Relaxed crystal structures

Be8Si8Sb15P (C2), relaxed in HSEsol:
{"group": "C2", "cell": {"a": 11.422, "b": 11.439, "c": 12.753, "beta": 116.5}, "sites": [["Be", "4c", 0.1698, 0, 0.612], ["Be", "4c", 0.1874, 0.2644, 0.1224], ["Be", "4c", 0.1884, 0.7599, 0.1318], ["Be", "4c", 0.1886, 0.5132, 0.6253], ["Si", "4c", 0.0576, 0.5158, 0.8702], ["Si", "4c", 0.0585, 0.7701, 0.385], ["Si", "4c", 0.0621, 0.2619, 0.3739], ["Si", "4c", 0.0647, 0.0118, 0.877], ["Sb", "2a", 0, 0.1492, 0], ["Sb", "2a", 0, 0.6504, 0], ["Sb", "2b", 0, 0.3987, 0.5], ["Sb", "4c", 0.1328, 0.8877, 0.2542], ["Sb", "4c", 0.1349, 0.1318, 0.7454], ["Sb", "4c", 0.136, 0.6415, 0.7474], ["Sb", "4c", 0.1409, 0.3877, 0.2526], ["Sb", "4c", 0.2466, 0.3771, 0.9925], ["Sb", "4c", 0.2497, 0.6277, 0.5], ["P", "2b", 0, 0.8903, 0.5]]}

Be8Si8Sb15Se (C2), relaxed in HSEsol:
{"group": "C2", "cell": {"a": 11.513, "b": 11.44, "c": 12.773, "beta": 116.25}, "sites": [["Be", "4c", 0.0586, 0, 0.3833], ["Be", "4c", 0.0606, 0.4906, 0.3748], ["Be", "4c", 0.0626, 0.2419, 0.875], ["Be", "4c", 0.064, 0.7458, 0.874], ["Si", "4c", 0.1865, 0.9906, 0.1291], ["Si", "4c", 0.1866, 0.4938, 0.1229], ["Si", "4c", 0.187, 0.7437, 0.6257], ["Si", "4c", 0.1944, 0.24, 0.6243], ["Sb", "2a", 0, 0.3566, 0], ["Sb", "2a", 0, 0.8561, 0], ["Sb", "2b", 0, 0.6075, 0.5], ["Sb", "4c", 0.1085, 0.6159, 0.2473], ["Sb", "4c", 0.1132, 0.1192, 0.2537], ["Sb", "4c", 0.1127, 0.8733, 0.7478], ["Sb", "4c", 0.1151, 0.3641, 0.7478], ["Sb", "4c", 0.2476, 0.882, 0.5013], ["Sb", "4c", 0.2492, 0.1291, 0.0033], ["Se", "2b", 0, 0.1155, 0.5]]}

Be8SnSi8Sb15 (C2), relaxed in HSEsol:
{"group": "C2", "cell": {"a": 11.481, "b": 11.511, "c": 12.854, "beta": 116.16}, "sites": [["Be", "4c", 0.0623, 0, 0.3737], ["Be", "4c", 0.0617, 0.7431, 0.8722], ["Be", "4c", 0.0626, 0.2488, 0.8747], ["Be", "4c", 0.0647, 0.4972, 0.3775], ["Sn", "2a", 0, 0.8574, 0], ["Si", "4c", 0.1849, 0.9956, 0.124], ["Si", "4c", 0.1872, 0.2485, 0.6257], ["Si", "4c", 0.1868, 0.7501, 0.625], ["Si", "4c", 0.1881, 0.4983, 0.1238], ["Sb", "2a", 0, 0.363, 0], ["Sb", "2b", 0, 0.1132, 0.5], ["Sb", "2b", 0, 0.6142, 0.5], ["Sb", "4c", 0.113, 0.3758, 0.7495], ["Sb", "4c", 0.1125, 0.8745, 0.7517], ["Sb", "4c", 0.1159, 0.1253, 0.2496], ["Sb", "4c", 0.1157, 0.6218, 0.2513], ["Sb", "4c", 0.2481, 0.8849, 0.4978], ["Sb", "4c", 0.2499, 0.1354, 0.001]]}

Be8Si8BSb15 (C2), relaxed in PBEsol:
{"group": "C2", "cell": {"a": 11.334, "b": 11.459, "c": 12.628, "beta": 116.14}, "sites": [["Be", "4c", 0.0453, 0, 0.9102], ["Be", "4c", 0.0543, 0.736, 0.3647], ["Be", "4c", 0.065, 0.4811, 0.8743], ["Be", "4c", 0.0675, 0.2297, 0.3757], ["Si", "4c", 0.1565, 0.2155, 0.1008], ["Si", "4c", 0.1864, 0.9802, 0.6349], ["Si", "4c", 0.1874, 0.4831, 0.6234], ["Si", "4c", 0.1924, 0.7319, 0.1258], ["B", "2a", 0, 0.1191, 0], ["Sb", "2a", 0, 0.5952, 0], ["Sb", "2b", 0, 0.3426, 0.5], ["Sb", "2b", 0, 0.8448, 0.5], ["Sb", "4c", 0.1036, 0.1045, 0.7606], ["Sb", "4c", 0.1076, 0.8655, 0.2414], ["Sb", "4c", 0.1116, 0.3532, 0.244], ["Sb", "4c", 0.1261, 0.6118, 0.758], ["Sb", "4c", 0.2442, 0.6197, 0.4891], ["Sb", "4c", 0.2464, 0.8705, 0.9955]]}

Be8SnSi8Sb15 (C2), relaxed in PBEsol:
{"group": "C2", "cell": {"a": 11.527, "b": 11.545, "c": 12.925, "beta": 116.25}, "sites": [["Be", "4c", 0.0621, 0, 0.3735], ["Be", "4c", 0.0618, 0.7441, 0.8722], ["Be", "4c", 0.0626, 0.2487, 0.8748], ["Be", "4c", 0.0646, 0.4973, 0.3775], ["Sn", "2a", 0, 0.8547, 0], ["Si", "4c", 0.1842, 0.995, 0.1232], ["Si", "4c", 0.1871, 0.2485, 0.6261], ["Si", "4c", 0.1873, 0.7501, 0.6249], ["Si", "4c", 0.188, 0.4986, 0.1237], ["Sb", "2a", 0, 0.3617, 0], ["Sb", "2b", 0, 0.1118, 0.5], ["Sb", "2b", 0, 0.613, 0.5], ["Sb", "4c", 0.1121, 0.3756, 0.7499], ["Sb", "4c", 0.112, 0.8741, 0.7514], ["Sb", "4c", 0.1143, 0.6216, 0.2512], ["Sb", "4c", 0.1147, 0.1245, 0.2491], ["Sb", "4c", 0.2483, 0.8857, 0.4974], ["Sb", "4c", 0.2499, 0.1361, 0.0014]]}

Be8PbSi8Sb15 (C2), relaxed in PBEsol:
{"group": "C2", "cell": {"a": 11.536, "b": 11.555, "c": 12.956, "beta": 116.17}, "sites": [["Be", "4c", 0.0618, 0, 0.3732], ["Be", "4c", 0.0623, 0.2482, 0.8746], ["Be", "4c", 0.0634, 0.7394, 0.8677], ["Be", "4c", 0.0659, 0.4959, 0.3791], ["Pb", "2a", 0, 0.8476, 0], ["Si", "4c", 0.1859, 0.9946, 0.1252], ["Si", "4c", 0.1869, 0.2478, 0.6263], ["Si", "4c", 0.1872, 0.7499, 0.6239], ["Si", "4c", 0.1877, 0.4975, 0.1234], ["Sb", "2a", 0, 0.3609, 0], ["Sb", "2b", 0, 0.1114, 0.5], ["Sb", "2b", 0, 0.6127, 0.5], ["Sb", "4c", 0.1107, 0.3751, 0.7491], ["Sb", "4c", 0.1123, 0.8739, 0.7506], ["Sb", "4c", 0.1154, 0.1247, 0.2496], ["Sb", "4c", 0.1157, 0.6194, 0.2525], ["Sb", "4c", 0.2472, 0.885, 0.4959], ["Sb", "4c", 0.2489, 0.1348, 0.001]]}

Be8Si9Sb15 (C2), no spin, relaxed in HSEsol:
{"group": "C2", "cell": {"a": 11.424, "b": 11.455, "c": 12.773, "beta": 116.36}, "sites": [["Be", "4c", 0.0639, -0.0009, 0.3753], ["Be", "4c", 0.0588, 0.7556, 0.884], ["Be", "4c", 0.0635, 0.2489, 0.8747], ["Be", "4c", 0.0596, 0.5, 0.3718], ["Si", "2a", 0, 0.8645, 0], ["Si", "4c", 0.1729, 0.9908, 0.114], ["Si", "4c", 0.1877, 0.2499, 0.6252], ["Si", "4c", 0.1878, 0.7486, 0.6283], ["Si", "4c", 0.1886, 0.5004, 0.1249], ["Sb", "2a", 0, 0.3639, 0], ["Sb", "2b", 0, 0.1136, 0.5], ["Sb", "2b", 0, 0.6137, 0.5], ["Sb", "4c", 0.1194, 0.377, 0.7537], ["Sb", "4c", 0.1117, 0.8748, 0.753], ["Sb", "4c", 0.1134, 0.1227, 0.2471], ["Sb", "4c", 0.1117, 0.6275, 0.2476], ["Sb", "4c", 0.2518, 0.8858, 0.503], ["Sb", "4c", 0.2506, 0.136, 0.0021]]}

Be8Si8Sb15As (C2), relaxed in HSEsol:
{"group": "C2", "cell": {"a": 11.453, "b": 11.462, "c": 12.795, "beta": 116.53}, "sites": [["Be", "4c", 0.1762, 0, 0.6165], ["Be", "4c", 0.1874, 0.2593, 0.1233], ["Be", "4c", 0.1882, 0.5086, 0.6252], ["Be", "4c", 0.1881, 0.7564, 0.1294], ["Si", "4c", 0.0593, 0.5103, 0.8718], ["Si", "4c", 0.06, 0.7631, 0.3817], ["Si", "4c", 0.0622, 0.2576, 0.3743], ["Si", "4c", 0.0639, 0.0075, 0.8763], ["Sb", "2a", 0, 0.1444, 0], ["Sb", "2a", 0, 0.6453, 0], ["Sb", "2b", 0, 0.3941, 0.5], ["Sb", "4c", 0.1339, 0.8832, 0.2528], ["Sb", "4c", 0.1352, 0.1293, 0.7471], ["Sb", "4c", 0.1359, 0.6358, 0.7483], ["Sb", "4c", 0.139, 0.3831, 0.2516], ["Sb", "4c", 0.2478, 0.3726, 0.9951], ["Sb", "4c", 0.2499, 0.6229, 0.5001], ["As", "2b", 0, 0.8891, 0.5]]}

Be8Si8BiSb15 (C2), relaxed in HSEsol:
{"group": "C2", "cell": {"a": 11.553, "b": 11.544, "c": 12.875, "beta": 116.63}, "sites": [["Be", "4c", 0.0622, 0, 0.3745], ["Be", "4c", 0.0621, 0.2495, 0.8749], ["Be", "4c", 0.0639, 0.4987, 0.3767], ["Be", "4c", 0.0645, 0.7454, 0.8704], ["Si", "4c", 0.1872, 0.2494, 0.6255], ["Si", "4c", 0.1873, 0.4992, 0.1245], ["Si", "4c", 0.1876, 0.75, 0.6238], ["Si", "4c", 0.1896, 1, 0.127], ["Bi", "2a", 0, 0.8583, 0], ["Sb", "2a", 0, 0.3637, 0], ["Sb", "2b", 0, 0.114, 0.5], ["Sb", "2b", 0, 0.6143, 0.5], ["Sb", "4c", 0.1126, 0.3747, 0.7491], ["Sb", "4c", 0.1151, 0.1251, 0.2505], ["Sb", "4c", 0.1149, 0.8747, 0.749], ["Sb", "4c", 0.1156, 0.6229, 0.2513], ["Sb", "4c", 0.2493, 0.1346, 0.0003], ["Sb", "4c", 0.2491, 0.885, 0.4981]]}

Be8GeSi8Sb15 (C2), relaxed in HSEsol:
{"group": "C2", "cell": {"a": 11.438, "b": 11.461, "c": 12.787, "beta": 116.32}, "sites": [["Be", "4c", 0.0594, 0, 0.882], ["Be", "4c", 0.0607, 0.7459, 0.3729], ["Be", "4c", 0.0633, 0.4952, 0.8747], ["Be", "4c", 0.0636, 0.2457, 0.375], ["Ge", "2a", 0, 0.1085, 0], ["Si", "4c", 0.1751, 0.2378, 0.1157], ["Si", "4c", 0.1876, 0.4961, 0.6254], ["Si", "4c", 0.1884, 0.7465, 0.1246], ["Si", "4c", 0.1877, 0.9952, 0.6277], ["Sb", "2a", 0, 0.6101, 0], ["Sb", "2b", 0, 0.3599, 0.5], ["Sb", "2b", 0, 0.8602, 0.5], ["Sb", "4c", 0.112, 0.1212, 0.7526], ["Sb", "4c", 0.1124, 0.8729, 0.2483], ["Sb", "4c", 0.1139, 0.3694, 0.2474], ["Sb", "4c", 0.1181, 0.6232, 0.7529], ["Sb", "4c", 0.249, 0.632, 0.498], ["Sb", "4c", 0.2496, 0.8822, 0.998]]}

Be8Si8Sb15N (C2), relaxed in HSEsol:
{"group": "C2", "cell": {"a": 11.345, "b": 11.393, "c": 12.482, "beta": 116.96}, "sites": [["Be", "4c", 0.1331, 0, 0.5931], ["Be", "4c", 0.1882, 0.2977, 0.1178], ["Be", "4c", 0.1913, 0.5459, 0.6247], ["Be", "4c", 0.1908, 0.7855, 0.1449], ["Si", "4c", 0.0476, 0.5518, 0.8604], ["Si", "4c", 0.05, 0.8157, 0.4028], ["Si", "4c", 0.0633, 0.2906, 0.3744], ["Si", "4c", 0.0683, 0.041, 0.8809], ["Sb", "2a", 0, 0.1815, 0], ["Sb", "2a", 0, 0.6841, 0], ["Sb", "2b", 0, 0.4305, 0.5], ["Sb", "4c", 0.1273, 0.9184, 0.262], ["Sb", "4c", 0.1311, 0.1514, 0.7355], ["Sb", "4c", 0.1356, 0.6782, 0.7422], ["Sb", "4c", 0.1505, 0.4165, 0.2583], ["Sb", "4c", 0.2399, 0.4085, 0.9784], ["Sb", "4c", 0.243, 0.6634, 0.494], ["N", "2b", 0, 0.9077, 0.5]]}

Be8Si8Sb15N (C2), relaxed in HSE06:
{"group": "C2", "cell": {"a": 11.423, "b": 11.473, "c": 12.568, "beta": 116.97}, "sites": [["Be", "4c", 0.1326, 0, 0.5941], ["Be", "4c", 0.188, 0.298, 0.118], ["Be", "4c", 0.191, 0.5469, 0.6247], ["Be", "4c", 0.1906, 0.7864, 0.1444], ["Si", "4c", 0.0479, 0.5524, 0.8608], ["Si", "4c", 0.0501, 0.8167, 0.4028], ["Si", "4c", 0.0636, 0.2916, 0.3746], ["Si", "4c", 0.0681, 0.0418, 0.8805], ["Sb", "2a", 0, 0.1818, 0], ["Sb", "2a", 0, 0.6846, 0], ["Sb", "2b", 0, 0.4312, 0.5], ["Sb", "4c", 0.1277, 0.9194, 0.262], ["Sb", "4c", 0.1307, 0.1526, 0.7354], ["Sb", "4c", 0.1355, 0.6789, 0.7423], ["Sb", "4c", 0.1503, 0.4172, 0.2582], ["Sb", "4c", 0.2401, 0.4092, 0.9792], ["Sb", "4c", 0.2427, 0.6647, 0.4944], ["N", "2b", 0, 0.909, 0.5]]}

Be8Si8Sb15Te (C2), relaxed in HSEsol:
{"group": "C2", "cell": {"a": 11.493, "b": 11.542, "c": 12.858, "beta": 116.52}, "sites": [["Be", "4c", 0.0614, 0, 0.3746], ["Be", "4c", 0.062, 0.2497, 0.8747], ["Be", "4c", 0.0627, 0.4974, 0.373], ["Be", "4c", 0.0626, 0.7492, 0.875], ["Si", "4c", 0.187, 0.2495, 0.6251], ["Si", "4c", 0.1868, 0.4988, 0.1252], ["Si", "4c", 0.1875, 0.9993, 0.1237], ["Si", "4c", 0.1935, 0.753, 0.6277], ["Sb", "2a", 0, 0.3625, 0], ["Sb", "2a", 0, 0.8627, 0], ["Sb", "2b", 0, 0.1131, 0.5], ["Sb", "4c", 0.1127, 0.1225, 0.2488], ["Sb", "4c", 0.1133, 0.8748, 0.7504], ["Sb", "4c", 0.1138, 0.625, 0.2501], ["Sb", "4c", 0.1145, 0.3744, 0.7506], ["Sb", "4c", 0.25, 0.136, 0.9991], ["Sb", "4c", 0.2497, 0.8878, 0.4975], ["Te", "2b", 0, 0.6131, 0.5]]}
